Relaxed structures from a DFT study of Zr in place of Al at the 180° domain wall on (10-10) in wurtzite AlN

They can include metastable forms and reference structures, such as a clean host or a free molecule. Learned potentials proposed many of the starting structures, and made any amorphous part.

The defect with the wall at one place (Al215N216Zr, charge +1), relaxed in r2SCAN+rVV10:
432
Lattice="14.9181 0 0 0 12.4148 0 -0.0006 1.5534 24.2525" pbc="T T T"
N 2.712 2.243 0.938
Al 4.632 2.243 0.943
N 7.683 2.243 0.938
Al 9.603 2.243 0.943
N 12.657 2.243 0.939
Al 14.577 2.243 0.943
N 2.713 5.347 0.937
Al 4.632 5.346 0.942
N 7.683 5.346 0.938
Al 9.603 5.347 0.942
N 12.657 5.346 0.938
Al 14.576 5.347 0.941
N 2.712 8.45 0.937
Al 4.632 8.45 0.942
N 7.683 8.45 0.938
Al 9.603 8.45 0.942
N 12.657 8.45 0.939
Al 14.577 8.449 0.942
N 2.712 11.554 0.938
Al 4.632 11.554 0.943
N 7.684 11.554 0.938
Al 9.603 11.554 0.943
N 12.657 11.554 0.939
Al 14.577 11.554 0.942
N 0.243 0.691 1.808
Al 2.13 0.691 1.797
N 5.215 0.691 1.811
Al 7.102 0.691 1.797
N 10.187 0.691 1.81
Al 12.074 0.691 1.798
N 0.243 3.796 1.807
Al 2.13 3.795 1.797
N 5.215 3.795 1.811
Al 7.102 3.795 1.798
N 10.186 3.795 1.81
Al 12.073 3.795 1.797
N 0.243 6.897 1.807
Al 2.13 6.898 1.797
N 5.215 6.898 1.811
Al 7.102 6.898 1.798
N 10.186 6.898 1.81
Al 12.073 6.898 1.797
N 0.243 10.002 1.808
Al 2.13 10.002 1.796
N 5.215 10.002 1.81
Al 7.102 10.002 1.797
N 10.187 10.002 1.81
Al 12.074 10.002 1.797
N 2.722 0.692 3.598
Al 4.618 0.692 3.603
N 7.694 0.692 3.599
Al 9.589 0.692 3.602
N 12.667 0.691 3.599
Al 14.563 0.693 3.598
N 2.722 3.797 3.598
Al 4.618 3.796 3.604
N 7.693 3.796 3.599
Al 9.588 3.796 3.602
N 12.666 3.796 3.597
Al 14.562 3.798 3.597
N 2.722 6.897 3.598
Al 4.618 6.898 3.604
N 7.693 6.898 3.599
Al 9.588 6.897 3.602
N 12.666 6.897 3.597
Al 14.562 6.895 3.597
N 2.722 10.001 3.598
Al 4.618 10.002 3.603
N 7.694 10.002 3.598
Al 9.589 10.002 3.602
N 12.667 10.002 3.599
Al 14.563 10 3.598
N 0.236 2.248 4.483
Al 2.133 2.246 4.48
N 5.208 2.243 4.494
Al 7.103 2.244 4.483
N 10.178 2.244 4.493
Al 12.074 2.245 4.479
N 0.235 5.347 4.494
Al 2.132 5.347 4.484
N 5.207 5.347 4.497
Al 7.103 5.347 4.485
N 10.179 5.347 4.495
Al 12.075 5.347 4.483
N 0.236 8.446 4.483
Al 2.133 8.448 4.48
Al 7.103 8.449 4.483
N 10.178 8.449 4.493
Al 12.074 8.448 4.479
N 5.208 8.45 4.494
N 0.236 11.554 4.486
Al 2.133 11.554 4.479
N 5.208 11.554 4.494
Al 7.103 11.554 4.481
N 10.18 11.554 4.492
Al 12.076 11.554 4.481
N 2.733 2.248 6.279
Al 4.621 2.246 6.29
N 7.698 2.246 6.282
Al 9.584 2.248 6.286
N 12.671 2.245 6.278
Al 14.558 2.253 6.27
N 2.727 5.347 6.285
Al 4.615 5.347 6.292
N 7.699 5.347 6.284
Al 9.586 5.347 6.29
N 12.673 5.347 6.281
Al 14.56 5.347 6.288
N 2.733 8.446 6.28
Al 4.621 8.448 6.29
N 7.698 8.448 6.282
Al 9.583 8.446 6.286
N 12.671 8.448 6.278
Al 14.559 8.44 6.27
N 2.737 11.554 6.279
Al 4.626 11.554 6.29
N 7.697 11.554 6.28
Al 9.582 11.554 6.283
N 12.671 11.554 6.286
Al 14.56 11.554 6.275
N 0.237 0.702 7.115
Al 2.157 0.694 7.13
Al 7.123 0.692 7.145
Al 12.076 0.697 7.135
Al 2.146 3.795 7.147
Al 7.116 3.797 7.149
Al 12.087 3.797 7.145
Al 2.146 6.899 7.147
Al 7.116 6.897 7.149
Al 12.088 6.897 7.145
N 0.237 9.991 7.115
Al 2.157 10 7.13
Al 7.123 10.001 7.145
Al 12.076 9.996 7.135
N 5.201 0.693 7.16
N 10.159 0.692 7.15
N 0.224 3.794 7.156
N 5.195 3.796 7.16
N 10.168 3.795 7.157
N 0.224 6.9 7.156
N 5.196 6.898 7.16
N 10.169 6.898 7.157
N 5.201 10.001 7.16
N 10.159 10.002 7.15
Al 0.316 0.729 8.965
N 2.232 0.691 9.026
Al 5.316 0.696 9.033
N 7.232 0.691 9.029
Al 10.25 0.703 9.023
N 12.168 0.71 9.019
Al 0.319 3.8 9.029
N 2.238 3.793 9.033
Al 5.296 3.797 9.034
N 7.214 3.796 9.031
Al 10.266 3.8 9.031
N 12.188 3.798 9.027
Al 0.319 6.894 9.029
N 2.238 6.901 9.033
Al 5.296 6.898 9.034
N 7.214 6.898 9.031
Al 10.266 6.894 9.031
N 12.188 6.896 9.027
Al 0.316 9.965 8.965
N 2.232 10.003 9.026
Al 5.316 9.998 9.033
N 7.232 10.003 9.029
Al 10.25 9.991 9.023
N 12.168 9.984 9.019
N 14.596 11.554 9.726
Al 2.863 11.554 9.85
Al 12.707 11.554 9.829
Al 2.829 2.244 9.89
N 4.716 2.24 9.908
Al 7.799 2.249 9.892
N 9.684 2.25 9.904
N 14.653 2.238 9.91
Al 12.756 2.251 9.892
Al 2.825 5.347 9.892
N 4.711 5.347 9.907
Al 7.796 5.347 9.894
N 9.684 5.347 9.906
Al 12.765 5.347 9.894
N 14.656 5.347 9.909
Al 2.829 8.45 9.89
Al 7.799 8.445 9.892
N 9.684 8.444 9.904
Al 12.756 8.443 9.892
N 4.716 8.454 9.908
N 14.653 8.456 9.91
N 4.733 11.554 9.899
Al 7.81 11.554 9.896
N 9.709 11.554 9.91
N 2.232 2.243 11.696
Al 5.327 2.249 11.699
N 7.219 2.242 11.696
Al 0.342 2.312 11.702
Al 10.271 2.256 11.696
N 12.164 2.262 11.69
Al 0.341 5.347 11.701
N 2.235 5.347 11.694
Al 5.313 5.347 11.699
N 7.206 5.347 11.695
Al 10.278 5.347 11.7
N 12.172 5.347 11.693
Al 0.342 8.382 11.701
Al 5.327 8.446 11.699
Al 10.271 8.438 11.696
N 12.165 8.432 11.69
N 2.232 8.451 11.696
N 7.22 8.452 11.696
Zr 0.251 11.555 11.691
N 2.314 11.554 11.694
Al 5.324 11.554 11.7
N 7.22 11.555 11.694
Al 10.308 11.555 11.7
N 12.266 11.554 11.694
Al 2.828 3.802 12.595
N 4.723 3.794 12.592
Al 7.793 3.799 12.594
N 9.69 3.799 12.597
Al 12.758 3.808 12.596
N 14.659 3.821 12.603
Al 2.828 6.893 12.595
N 4.723 6.9 12.592
Al 7.793 6.896 12.594
N 9.69 6.896 12.597
Al 12.758 6.886 12.596
N 14.659 6.873 12.603
Al 2.863 9.972 12.609
N 4.742 9.998 12.595
Al 7.808 10.004 12.591
N 9.719 10.006 12.591
Al 12.705 9.951 12.624
Al 2.863 13.137 12.609
N 4.742 13.111 12.595
Al 7.807 13.105 12.591
N 9.718 13.103 12.591
Al 12.705 13.158 12.624
N 14.613 0.829 12.677
N 14.613 9.865 12.676
Al 0.334 3.805 14.4
N 2.233 3.795 14.384
Al 5.311 3.797 14.389
N 7.206 3.796 14.385
Al 10.278 3.798 14.391
N 12.178 3.797 14.388
Al 0.334 6.89 14.399
N 2.233 6.9 14.384
Al 5.312 6.898 14.389
N 7.207 6.898 14.385
Al 10.278 6.897 14.391
N 12.178 6.898 14.388
N 2.232 10.001 14.384
Al 5.326 10.001 14.393
N 7.221 10.003 14.383
Al 10.27 10 14.403
N 12.167 9.998 14.408
N 2.232 13.108 14.384
Al 5.326 13.108 14.393
N 7.22 13.107 14.383
Al 10.27 13.109 14.403
N 12.166 13.111 14.408
Al 0.34 9.966 14.455
Al 0.34 13.143 14.455
N 4.723 2.242 15.28
Al 7.795 2.248 15.286
N 9.691 2.248 15.286
Al 2.828 2.251 15.291
Al 12.76 2.254 15.301
N 14.66 2.266 15.314
Al 2.822 5.347 15.287
N 4.719 5.347 15.28
Al 7.794 5.347 15.285
N 9.692 5.347 15.284
Al 12.764 5.347 15.291
N 14.663 5.347 15.293
Al 2.828 8.444 15.291
Al 7.795 8.447 15.286
N 9.691 8.447 15.286
Al 12.76 8.44 15.301
N 14.66 8.429 15.314
N 4.723 8.452 15.28
Al 2.83 11.555 15.287
N 4.725 11.555 15.277
Al 7.798 11.555 15.288
N 9.693 11.555 15.288
Al 12.758 11.555 15.294
N 14.665 11.555 15.278
N 2.234 2.245 17.076
Al 5.309 2.244 17.079
N 7.206 2.244 17.074
Al 10.277 2.246 17.083
N 12.175 2.247 17.084
Al 0.336 2.254 17.101
Al 0.334 5.348 17.088
N 2.232 5.347 17.075
Al 5.308 5.348 17.077
N 7.205 5.348 17.073
Al 10.278 5.347 17.081
N 12.177 5.348 17.078
Al 0.336 8.44 17.101
Al 10.277 8.449 17.084
N 12.175 8.448 17.084
N 2.234 8.45 17.076
Al 5.309 8.451 17.079
N 7.206 8.451 17.074
Al 0.335 11.555 17.089
N 2.232 11.555 17.07
Al 5.31 11.555 17.078
N 7.206 11.555 17.073
Al 10.28 11.555 17.084
N 12.18 11.555 17.08
Al 2.823 3.798 17.975
N 4.719 3.796 17.969
Al 7.793 3.796 17.973
N 9.69 3.797 17.973
Al 12.765 3.798 17.981
N 14.662 3.801 17.983
Al 2.824 6.897 17.975
N 4.719 6.899 17.969
Al 7.793 6.898 17.973
N 9.69 6.898 17.973
Al 12.765 6.896 17.981
N 14.662 6.894 17.983
Al 2.823 10.003 17.974
N 4.719 10.003 17.968
Al 7.794 10.003 17.973
N 9.691 10.003 17.971
Al 12.765 10.001 17.978
N 14.664 10.002 17.973
Al 2.823 13.107 17.974
N 4.719 13.106 17.968
Al 7.794 13.107 17.973
N 9.691 13.107 17.971
Al 12.765 13.109 17.978
N 14.664 13.107 17.973
Al 0.334 3.798 19.775
N 2.232 3.796 19.763
Al 5.306 3.796 19.766
N 7.204 3.796 19.761
Al 10.277 3.796 19.769
N 12.176 3.797 19.767
Al 0.333 6.897 19.775
N 2.232 6.899 19.763
Al 5.306 6.899 19.766
N 7.204 6.899 19.761
Al 10.277 6.899 19.768
N 12.176 6.899 19.767
Al 0.333 10.003 19.77
N 2.232 10.004 19.761
Al 5.306 10.003 19.765
N 7.205 10.003 19.761
Al 10.278 10.003 19.768
N 12.177 10.003 19.765
Al 0.333 13.107 19.771
N 2.232 13.107 19.761
Al 5.306 13.107 19.765
N 7.204 13.107 19.761
Al 10.278 13.107 19.768
N 12.177 13.107 19.765
Al 2.824 2.244 20.654
N 4.719 2.244 20.656
Al 7.796 2.244 20.653
N 9.69 2.244 20.658
Al 12.768 2.244 20.657
N 14.664 2.244 20.66
Al 2.825 5.348 20.655
N 4.719 5.348 20.656
Al 7.795 5.348 20.654
N 9.69 5.348 20.659
Al 12.768 5.348 20.659
N 14.663 5.348 20.664
Al 2.824 8.451 20.654
N 4.719 8.452 20.655
Al 7.796 8.451 20.653
N 9.69 8.451 20.657
Al 12.768 8.451 20.656
N 14.664 8.452 20.659
Al 2.824 11.555 20.654
N 4.719 11.555 20.655
Al 7.796 11.555 20.653
N 9.691 11.555 20.657
Al 12.768 11.555 20.656
N 14.664 11.555 20.658
N 2.225 2.244 22.445
N 7.197 2.244 22.445
N 12.17 2.244 22.448
N 2.225 5.348 22.446
N 7.197 5.348 22.445
N 12.169 5.348 22.449
N 2.225 8.452 22.445
N 7.197 8.452 22.444
N 12.169 8.452 22.447
N 2.225 11.555 22.445
N 7.198 11.555 22.445
N 12.17 11.555 22.447
Al 0.338 2.244 22.459
Al 5.31 2.244 22.456
Al 10.282 2.244 22.457
Al 0.338 5.348 22.461
Al 5.31 5.348 22.456
Al 10.281 5.348 22.458
Al 0.338 8.452 22.458
Al 5.31 8.452 22.456
Al 10.282 8.452 22.457
Al 0.338 11.555 22.458
Al 5.31 11.555 22.456
Al 10.282 11.555 22.457
Al 2.81 3.796 23.313
N 4.729 3.796 23.317
Al 7.781 3.796 23.312
N 9.7 3.796 23.318
Al 12.753 3.796 23.314
N 14.673 3.795 23.319
Al 2.81 6.9 23.312
N 4.729 6.9 23.317
Al 7.781 6.9 23.312
N 9.7 6.9 23.318
Al 12.753 6.9 23.313
N 14.673 6.9 23.318
Al 2.809 10.003 23.312
N 4.729 10.003 23.317
Al 7.781 10.003 23.312
N 9.7 10.004 23.318
Al 12.753 10.004 23.313
N 14.673 10.004 23.318
Al 2.809 13.107 23.312
N 4.729 13.107 23.317
Al 7.781 13.107 23.312
N 9.7 13.107 23.318
Al 12.754 13.107 23.314
N 14.673 13.107 23.318

The defect with the wall at one place (Al215N216Zr, charge +1), relaxed in r2SCAN+rVV10:
432
Lattice="14.9181 0 0 0 12.4148 0 -0.0006 1.5534 24.2525" pbc="T T T"
N 2.714 2.243 0.937
Al 4.634 2.243 0.942
N 7.685 2.243 0.939
Al 9.604 2.243 0.943
N 12.658 2.243 0.939
Al 14.578 2.243 0.941
N 2.714 5.347 0.936
Al 4.634 5.347 0.941
N 7.685 5.346 0.939
Al 9.604 5.347 0.943
N 12.657 5.347 0.938
Al 14.577 5.347 0.939
N 2.714 8.45 0.937
Al 4.634 8.45 0.942
N 12.658 8.45 0.939
Al 14.578 8.449 0.94
N 7.685 8.45 0.939
Al 9.604 8.45 0.943
N 2.714 11.554 0.937
Al 4.633 11.554 0.942
N 7.685 11.554 0.939
Al 9.604 11.554 0.943
N 12.658 11.554 0.939
Al 14.578 11.554 0.94
N 0.245 0.691 1.806
Al 2.132 0.691 1.796
N 5.217 0.691 1.81
Al 7.104 0.691 1.799
N 10.188 0.691 1.812
Al 12.076 0.691 1.798
N 0.245 3.797 1.805
Al 2.133 3.796 1.796
N 5.217 3.795 1.81
Al 7.104 3.795 1.8
N 10.188 3.795 1.812
Al 12.075 3.795 1.798
N 0.245 6.897 1.805
Al 2.133 6.897 1.796
N 5.217 6.898 1.81
Al 7.104 6.898 1.8
N 10.188 6.898 1.812
Al 12.075 6.898 1.797
N 0.245 10.001 1.805
Al 2.132 10.002 1.796
N 5.217 10.002 1.81
Al 7.104 10.002 1.799
N 10.189 10.002 1.812
Al 12.076 10.002 1.798
N 2.725 0.692 3.597
Al 4.62 0.692 3.601
N 7.696 0.691 3.6
Al 9.59 0.691 3.603
N 12.669 0.692 3.598
Al 14.565 0.693 3.594
N 2.725 3.797 3.595
Al 4.62 3.796 3.601
N 7.696 3.795 3.6
Al 9.59 3.795 3.603
N 12.668 3.796 3.597
Al 14.563 3.799 3.593
N 2.725 6.896 3.595
Al 4.62 6.897 3.601
N 7.696 6.898 3.6
Al 9.59 6.898 3.603
N 12.668 6.897 3.597
Al 14.563 6.894 3.593
N 2.725 10.001 3.596
Al 4.62 10.001 3.601
N 7.696 10.002 3.6
Al 9.59 10.002 3.603
N 12.669 10.001 3.598
Al 14.565 10 3.594
N 0.24 2.249 4.478
Al 2.139 2.246 4.481
N 5.212 2.243 4.493
Al 7.11 2.243 4.49
N 10.181 2.243 4.496
Al 12.079 2.245 4.484
N 0.238 5.347 4.492
Al 2.137 5.347 4.487
N 5.21 5.347 4.496
Al 7.109 5.347 4.49
N 10.182 5.347 4.496
Al 12.08 5.347 4.488
N 0.24 8.444 4.479
Al 2.139 8.447 4.481
N 5.212 8.45 4.493
Al 12.079 8.448 4.484
Al 7.11 8.45 4.49
N 10.181 8.451 4.496
N 0.24 11.554 4.48
Al 2.138 11.554 4.481
N 5.211 11.554 4.494
Al 7.109 11.554 4.489
N 10.183 11.554 4.495
Al 12.081 11.554 4.484
N 2.729 2.249 6.279
Al 4.627 2.246 6.283
N 7.697 2.243 6.288
Al 9.594 2.244 6.286
N 12.668 2.247 6.281
Al 14.566 2.259 6.259
N 2.724 5.347 6.285
Al 4.623 5.347 6.286
N 7.696 5.347 6.288
Al 9.594 5.347 6.285
N 12.67 5.347 6.285
Al 14.568 5.347 6.282
N 2.729 8.444 6.279
Al 4.627 8.447 6.283
Al 9.594 8.449 6.286
N 12.668 8.446 6.281
Al 14.566 8.435 6.259
N 7.697 8.45 6.288
N 2.727 11.554 6.282
Al 4.627 11.554 6.284
N 7.697 11.554 6.286
Al 9.593 11.554 6.284
N 12.672 11.554 6.284
Al 14.571 11.554 6.263
N 0.244 0.707 7.134
N 0.244 9.986 7.134
Al 2.14 0.698 7.153
N 5.213 0.692 7.182
Al 7.109 0.691 7.173
N 10.181 0.689 7.185
Al 12.073 0.695 7.159
N 0.237 3.795 7.181
Al 2.135 3.796 7.17
N 5.21 3.795 7.184
Al 7.104 3.796 7.174
N 10.182 3.795 7.183
Al 12.076 3.797 7.171
N 0.237 6.898 7.181
Al 2.135 6.897 7.17
N 5.21 6.898 7.184
Al 7.104 6.898 7.174
N 10.182 6.898 7.183
Al 12.076 6.896 7.171
Al 2.14 9.995 7.153
N 5.213 10.001 7.182
Al 7.109 10.003 7.173
N 10.181 10.004 7.185
Al 12.073 9.999 7.159
Al 14.56 0.736 8.897
Al 14.56 9.957 8.897
N 2.737 0.703 8.958
Al 4.63 0.698 8.975
N 7.707 0.686 8.975
Al 9.594 0.69 8.981
N 12.681 0.701 8.96
N 2.731 3.794 8.97
Al 4.622 3.796 8.98
N 7.7 3.795 8.972
Al 9.586 3.797 8.976
N 12.675 3.797 8.971
Al 14.562 3.802 8.975
N 2.731 6.899 8.97
Al 4.622 6.898 8.98
N 7.7 6.899 8.972
Al 9.586 6.896 8.976
N 12.675 6.897 8.971
Al 14.562 6.892 8.975
N 2.737 9.991 8.958
Al 4.63 9.995 8.975
N 7.707 10.008 8.975
Al 9.594 10.004 8.981
N 12.681 9.993 8.96
N 0.249 11.554 9.664
N 0.225 2.237 9.848
Al 2.153 2.246 9.836
N 5.204 2.244 9.85
Al 7.125 2.243 9.839
N 10.166 2.243 9.843
Al 12.083 2.251 9.834
N 0.231 5.347 9.848
Al 2.154 5.347 9.838
N 5.197 5.347 9.848
Al 7.117 5.347 9.84
N 10.166 5.347 9.846
Al 12.084 5.347 9.84
Al 2.153 8.447 9.836
N 5.204 8.45 9.85
Al 12.083 8.443 9.834
N 0.225 8.456 9.848
Al 7.125 8.451 9.839
N 10.166 8.45 9.843
Al 2.192 11.554 9.786
N 5.189 11.554 9.849
Al 7.113 11.554 9.839
Al 12.109 11.554 9.808
N 10.208 11.554 9.86
N 2.237 2.249 11.72
Al 5.307 2.243 11.726
N 7.229 2.238 11.721
Al 0.328 2.32 11.728
Al 10.253 2.258 11.719
N 12.169 2.267 11.715
Al 0.331 5.347 11.726
N 2.249 5.347 11.719
Al 5.297 5.347 11.725
N 7.215 5.347 11.719
Al 10.258 5.347 11.724
N 12.176 5.347 11.718
Al 0.328 8.374 11.727
N 2.237 8.445 11.72
Al 10.253 8.437 11.719
N 12.169 8.427 11.715
Al 5.307 8.451 11.726
N 7.229 8.456 11.721
Zr 0.123 11.554 11.695
N 2.237 11.554 11.696
Al 5.302 11.554 11.727
N 7.222 11.554 11.718
Al 10.304 11.555 11.727
N 12.335 11.555 11.714
Al 2.833 3.801 12.59
N 4.717 3.793 12.595
Al 7.792 3.798 12.589
N 9.678 3.798 12.599
Al 12.761 3.812 12.592
N 14.649 3.828 12.608
Al 2.833 6.894 12.59
N 4.717 6.902 12.595
Al 7.792 6.897 12.589
N 9.678 6.896 12.599
Al 12.761 6.882 12.592
N 14.649 6.866 12.607
Al 12.707 9.93 12.637
Al 2.831 9.985 12.592
N 4.71 10.004 12.593
Al 7.811 10.008 12.584
N 9.717 10.01 12.594
Al 2.831 13.124 12.592
N 4.71 13.105 12.593
Al 7.811 13.102 12.584
N 9.717 13.099 12.594
Al 12.707 13.179 12.637
N 14.602 0.857 12.69
N 14.602 9.837 12.69
Al 0.334 3.806 14.405
N 2.231 3.795 14.384
Al 5.311 3.797 14.394
N 7.203 3.796 14.385
Al 10.277 3.798 14.396
N 12.175 3.796 14.389
Al 0.334 6.889 14.405
N 2.231 6.9 14.384
Al 5.311 6.898 14.394
N 7.203 6.898 14.385
Al 10.277 6.897 14.396
N 12.175 6.898 14.389
N 2.227 10.002 14.384
Al 5.316 10.002 14.392
N 7.213 10.003 14.379
Al 10.266 10 14.412
N 12.159 9.997 14.415
N 2.227 13.108 14.384
Al 5.316 13.107 14.392
N 7.213 13.106 14.379
Al 10.266 13.109 14.412
N 12.159 13.112 14.416
Al 0.34 9.963 14.46
Al 0.339 13.146 14.46
Al 2.824 2.249 15.287
N 4.72 2.242 15.279
Al 7.788 2.247 15.284
N 9.685 2.248 15.287
Al 12.757 2.257 15.305
N 14.657 2.268 15.319
Al 2.818 5.347 15.286
N 4.716 5.347 15.281
Al 7.79 5.347 15.284
N 9.689 5.347 15.285
Al 12.761 5.347 15.292
N 14.66 5.347 15.296
Al 2.824 8.445 15.287
Al 7.788 8.448 15.284
N 9.685 8.446 15.287
Al 12.757 8.437 15.305
N 14.657 8.426 15.319
N 4.72 8.453 15.279
Al 2.823 11.555 15.284
N 4.72 11.555 15.277
Al 7.788 11.555 15.286
N 9.685 11.555 15.29
Al 12.754 11.555 15.297
N 14.659 11.555 15.275
N 2.232 2.245 17.076
Al 5.306 2.244 17.079
N 7.202 2.243 17.073
Al 10.273 2.247 17.085
N 12.17 2.247 17.087
Al 0.335 2.255 17.104
Al 0.332 5.348 17.09
N 2.23 5.347 17.075
Al 5.306 5.348 17.078
N 7.202 5.347 17.073
Al 10.275 5.348 17.082
N 12.174 5.348 17.08
Al 0.335 8.44 17.104
Al 10.273 8.448 17.085
N 12.171 8.448 17.087
N 2.232 8.45 17.076
Al 5.306 8.451 17.079
N 7.202 8.452 17.073
Al 0.332 11.555 17.088
N 2.229 11.555 17.07
Al 5.306 11.555 17.078
N 7.201 11.555 17.073
Al 10.275 11.555 17.087
N 12.175 11.555 17.083
Al 2.821 3.797 17.975
N 4.717 3.796 17.968
Al 7.79 3.796 17.972
N 9.687 3.797 17.973
Al 12.762 3.799 17.982
N 14.66 3.801 17.986
Al 2.821 6.898 17.974
N 4.717 6.899 17.968
Al 7.79 6.899 17.972
N 9.687 6.898 17.973
Al 12.762 6.896 17.982
N 14.66 6.894 17.985
Al 2.82 10.003 17.973
N 4.716 10.004 17.968
Al 7.79 10.003 17.972
N 9.688 10.003 17.972
Al 12.762 10.001 17.98
N 14.661 10.003 17.973
Al 2.82 13.107 17.973
N 4.716 13.106 17.968
Al 7.79 13.107 17.972
N 9.688 13.107 17.972
Al 12.762 13.109 17.98
N 14.661 13.107 17.973
Al 0.333 3.798 19.776
N 2.231 3.796 19.763
Al 5.305 3.796 19.765
N 7.202 3.796 19.762
Al 10.275 3.796 19.769
N 12.174 3.797 19.769
Al 0.332 6.897 19.776
N 2.231 6.899 19.763
Al 5.305 6.899 19.765
N 7.202 6.9 19.762
Al 10.275 6.899 19.769
N 12.173 6.898 19.768
Al 0.332 10.004 19.77
N 2.23 10.004 19.761
Al 5.304 10.003 19.765
N 7.203 10.003 19.761
Al 10.276 10.003 19.769
N 12.175 10.003 19.766
Al 0.332 13.107 19.771
N 2.23 13.106 19.761
Al 5.304 13.107 19.765
N 7.203 13.107 19.761
Al 10.276 13.107 19.769
N 12.175 13.107 19.766
Al 2.823 2.244 20.654
N 4.718 2.244 20.655
Al 7.794 2.244 20.653
N 9.689 2.244 20.659
Al 12.767 2.245 20.657
N 14.663 2.243 20.66
Al 2.824 5.348 20.655
N 4.718 5.348 20.656
Al 7.794 5.348 20.654
N 9.688 5.348 20.66
Al 12.767 5.348 20.66
N 14.662 5.348 20.665
Al 2.823 8.452 20.653
N 4.718 8.452 20.655
Al 7.794 8.451 20.653
N 9.689 8.451 20.658
Al 12.767 8.451 20.657
N 14.662 8.452 20.659
Al 2.823 11.555 20.653
N 4.717 11.555 20.655
Al 7.795 11.555 20.653
N 9.689 11.555 20.658
Al 12.767 11.555 20.657
N 14.662 11.555 20.658
N 2.225 2.244 22.445
N 7.197 2.244 22.445
N 12.169 2.244 22.448
N 2.225 5.348 22.446
N 7.197 5.348 22.446
N 12.168 5.348 22.449
N 2.225 8.452 22.445
N 7.198 8.452 22.445
N 12.169 8.452 22.447
N 2.225 11.555 22.445
N 7.197 11.555 22.445
N 12.169 11.555 22.447
Al 0.337 2.244 22.458
Al 5.31 2.244 22.455
Al 10.281 2.244 22.458
Al 0.338 5.348 22.46
Al 5.311 5.348 22.456
Al 10.281 5.348 22.458
Al 0.338 8.452 22.457
Al 5.311 8.452 22.455
Al 10.281 8.451 22.457
Al 0.337 11.555 22.457
Al 5.31 11.555 22.455
Al 10.281 11.555 22.457
Al 2.81 3.796 23.312
N 4.729 3.796 23.317
Al 7.781 3.796 23.313
N 9.7 3.796 23.319
Al 12.753 3.796 23.314
N 14.673 3.795 23.318
Al 2.811 6.9 23.311
N 4.73 6.9 23.316
Al 7.781 6.9 23.313
N 9.7 6.9 23.319
Al 12.753 6.9 23.313
N 14.673 6.901 23.316
Al 2.81 10.003 23.312
N 4.729 10.004 23.317
Al 7.781 10.004 23.313
N 9.701 10.004 23.319
Al 12.753 10.003 23.313
N 14.673 10.004 23.317
Al 2.81 13.107 23.312
N 4.729 13.107 23.317
Al 7.781 13.107 23.313
N 9.701 13.107 23.319
Al 12.753 13.107 23.314
N 14.673 13.107 23.317
